Relaxed structures from a DFT study of these cases:
- an inhibitor layer of phenylphosphonic acid (bound by PhPO3H2 + OH* → PC6H5O3* + H* + H2O) on amorphous HfO2 with 6.7 OH per nm²
- a full inhibitor layer of phenylphosphonic acid (bound by PhPO3H2 + OH* → PC6H5O3* + H* + H2O) on amorphous HfO2 with 6.7 OH per nm²

They can include metastable forms and reference structures, such as a clean host or a free molecule. Learned potentials proposed many of the starting structures, and made any amorphous part.

A slab (H14Hf28O63), relaxed in r2SCAN+rVV10 with the first 49 atoms held:
105
Lattice="11.0452 0 0 -0.3012 10.8186 0 0 0 32.5" pbc="T T F"
H 3.936 6.808 6
O 4.147 7.473 6.655
H 0.503 1.544 7.021
H 2.618 3.776 7.005
O 1.034 0.885 7.479
O 1.971 3.436 7.627
H 6.892 8.544 7.691
O 1.544 9.102 7.869
O 9.528 8.735 8.066
Hf 3.057 7.979 8.209
H 4.377 10.627 8.22
O 2.018 6.307 8.3
O 4.565 9.685 8.312
O 6.901 8.257 8.61
Hf -0.088 9.996 8.559
O 10.165 4.413 8.75
Hf 2.333 1.742 8.914
O 4.261 1.958 8.916
Hf 1.026 4.792 8.981
H 6.879 6.044 8.958
O 9.872 0.572 9.287
O 6.962 5.309 9.578
O 7.571 2.533 9.751
Hf 8.725 8.243 9.782
O 1.72 0.124 9.932
Hf 5.617 9.168 10.042
O 1.548 3.061 10.13
Hf 8.717 4.309 10.109
O 3.958 7.954 10.117
Hf 5.618 2.347 10.356
O 9.403 6.454 10.389
O 10.53 9.066 10.431
O 5.564 0.263 10.567
Hf 8.797 1.012 10.78
O 7.66 9.826 10.836
O 0.983 5.385 10.872
O 5.046 4.194 10.951
O 6.887 7.56 10.973
O 9.74 2.813 11.216
Hf 6.206 5.764 11.69
O 1.466 8.172 11.661
Hf 0.733 10.249 11.7
Hf -0.152 6.857 11.828
Hf 0.517 3.438 11.92
O 7.726 4.499 11.956
O 4.279 2.079 12.061
O 6.846 1.814 12.203
Hf 3.387 7.977 12.179
O 5.192 9.052 12.168
O 9.976 0.18 12.256
O 1.006 1.496 12.358
O 4.181 6.123 12.355
Hf 5.165 0.299 12.627
O 10.287 5.044 12.595
O 2.785 10.188 12.556
Hf 7.38 8.696 12.746
Hf 4.043 3.949 12.821
O 9.404 8.107 12.79
O 2.074 4.013 13.159
O 6.747 6.893 13.475
O 6.706 10.47 13.477
Hf 7.494 3.157 13.587
O 5.807 4.308 13.614
O 0.447 9.918 13.734
O 0.376 6.891 13.915
Hf 10.79 1.075 13.996
O -0.058 3.164 14.209
O 2.997 8.109 14.242
O 8.862 1.744 14.269
O 4.477 0.045 14.532
Hf 10.232 5.162 14.58
Hf 10.14 8.613 14.747
O 3.87 2.78 14.848
O 8.288 4.708 14.825
O 7.933 8.772 14.844
Hf 2.249 10.078 14.755
O 6.548 1.908 15.034
H 5.78 4.879 14.984
Hf 7.901 0.153 15.137
O 1.547 1.246 15.107
Hf 1.872 3.346 15.121
O 3.22 5.234 15.172
Hf 7.438 6.697 15.384
Hf 1.895 6.821 15.373
O 9.614 10.533 15.393
O 9.473 6.851 15.617
O 0.763 5.053 15.798
Hf 4.87 1.43 15.931
O 5.877 5.33 15.9
O 0.987 8.64 15.866
O 6.514 0.011 16.697
O 3.089 10.783 16.694
Hf 4.181 4.899 16.941
O 6.73 7.632 17.007
H 6.074 9.93 17.035
O 2.501 3.556 17.184
O 2.932 6.655 17.208
H 2.752 0.032 17.409
O 5.007 2.92 17.477
H 6.247 7.095 17.648
H 2.684 2.816 17.768
H 2.917 7.228 17.976
H 5.774 2.996 18.052
O 4.971 5.533 18.648
H 4.813 6.16 19.352

A slab (C18H29Hf28O69P3), relaxed in r2SCAN+rVV10 with the first 49 atoms held:
147
Lattice="11.0452 0 0 -0.3012 10.8186 0 0 0 32.5" pbc="T T F"
H 3.936 6.808 6
O 4.147 7.473 6.655
H 0.503 1.544 7.021
H 2.618 3.776 7.005
O 1.034 0.885 7.479
O 1.971 3.436 7.627
H 6.892 8.544 7.691
O 1.544 9.102 7.869
O 9.528 8.735 8.066
Hf 3.057 7.979 8.209
H 4.377 10.627 8.22
O 2.018 6.307 8.3
O 4.565 9.685 8.312
O 6.901 8.257 8.61
Hf -0.088 9.996 8.559
O 10.165 4.413 8.75
Hf 2.333 1.742 8.914
O 4.261 1.958 8.916
Hf 1.026 4.792 8.981
H 6.879 6.044 8.958
O 9.872 0.572 9.287
O 6.962 5.309 9.578
O 7.571 2.533 9.751
Hf 8.725 8.243 9.782
O 1.72 0.124 9.932
Hf 5.617 9.168 10.042
O 1.548 3.061 10.13
Hf 8.717 4.309 10.109
O 3.958 7.954 10.117
Hf 5.618 2.347 10.356
O 9.403 6.454 10.389
O 10.53 9.066 10.431
O 5.564 0.263 10.567
Hf 8.797 1.012 10.78
O 7.66 9.826 10.836
O 0.983 5.385 10.872
O 5.046 4.194 10.951
O 6.887 7.56 10.973
O 9.74 2.813 11.216
Hf 6.206 5.764 11.69
O 1.466 8.172 11.661
Hf 0.733 10.249 11.7
Hf -0.152 6.857 11.828
Hf 0.517 3.438 11.92
O 7.726 4.499 11.956
O 4.279 2.079 12.061
O 6.846 1.814 12.203
Hf 3.387 7.977 12.179
O 5.192 9.052 12.168
O 10.052 0.146 12.215
O 1.045 1.476 12.334
O 4.137 6.124 12.361
O 2.874 10.216 12.533
O 10.293 5.03 12.634
Hf 5.248 0.32 12.662
Hf 3.97 3.921 12.82
O 9.378 8.089 12.752
Hf 7.336 8.742 12.778
O 2.047 3.994 13.222
O 6.703 6.933 13.416
Hf 7.569 3.149 13.526
O 5.785 4.372 13.589
O 6.715 10.508 13.61
O 0.519 9.835 13.753
O 0.441 6.83 13.928
Hf 10.857 1.047 13.965
O 8.932 1.751 14.043
O 0.015 3.133 14.192
O 2.993 8.184 14.248
H 5.724 4.908 14.487
O 4.501 0.29 14.613
O 8.18 4.836 14.56
Hf 2.4 10.222 14.587
Hf 10.166 5.045 14.667
Hf 10.044 8.546 14.667
O 3.891 2.862 14.812
O 7.919 8.704 14.881
O 1.746 1.173 14.968
O 6.687 2.106 15.067
O 3.178 5.275 15.167
Hf 8.018 0.372 15.301
Hf 1.89 3.224 15.276
Hf 7.463 6.648 15.304
Hf 1.979 6.849 15.305
O 9.656 10.483 15.268
O 9.491 6.778 15.532
O 5.775 5.636 15.713
Hf 5.021 1.713 16.024
O 0.802 5.106 15.992
O 0.617 8.301 16.076
O 9.555 4.066 16.548
O 6.439 0.152 16.653
O 2.666 9.822 16.658
O 8.957 1.61 16.803
O 0.374 2.43 16.761
H 0.438 4.961 16.876
Hf 4.305 5.163 16.885
H 0.662 8.738 16.933
P 9.962 2.716 17.145
H 5.99 10.136 17.149
H 0.03 10.687 17.141
H 6.408 3.621 17.247
O 2.809 3.675 17.217
O 2.93 6.808 17.184
O 5.469 3.395 17.296
O 7.409 7.067 17.336
O 3.762 1.125 17.659
H 2.922 2.898 17.784
H 3.108 7.525 17.801
P 2.859 10.565 17.983
O 5.686 8.698 18.079
C 0.082 10.583 18.218
O 5.272 6.213 18.41
P 6.324 7.344 18.37
H 9.003 10.374 18.417
H 4.63 9.264 18.59
C 9.872 2.897 18.933
C 9.95 10.426 18.941
C 1.311 10.642 18.879
H 7.754 2.527 19.007
O 3.733 9.759 18.959
H 0.926 3.265 19.181
H 8.836 6.249 19.281
C 8.638 2.787 19.579
C -0.034 3.194 19.681
C 7.15 7.4 19.957
C 8.388 6.774 20.118
C 9.984 10.369 20.327
C 1.336 10.602 20.278
H 2.285 10.633 20.798
C 8.544 2.984 20.95
H 5.625 8.593 20.9
H 9.063 10.242 20.885
C 6.578 8.09 21.028
C 0.153 10.483 20.994
C 10.918 3.377 21.056
C 9.045 6.84 21.339
H 7.581 2.908 21.44
H 10.008 6.358 21.455
H 0.764 3.595 21.634
C 9.685 3.277 21.69
H 0.182 10.456 22.077
C 7.235 8.145 22.25
C 8.47 7.522 22.405
H 9.611 3.428 22.761
H 6.79 8.684 23.078
H 8.987 7.575 23.356
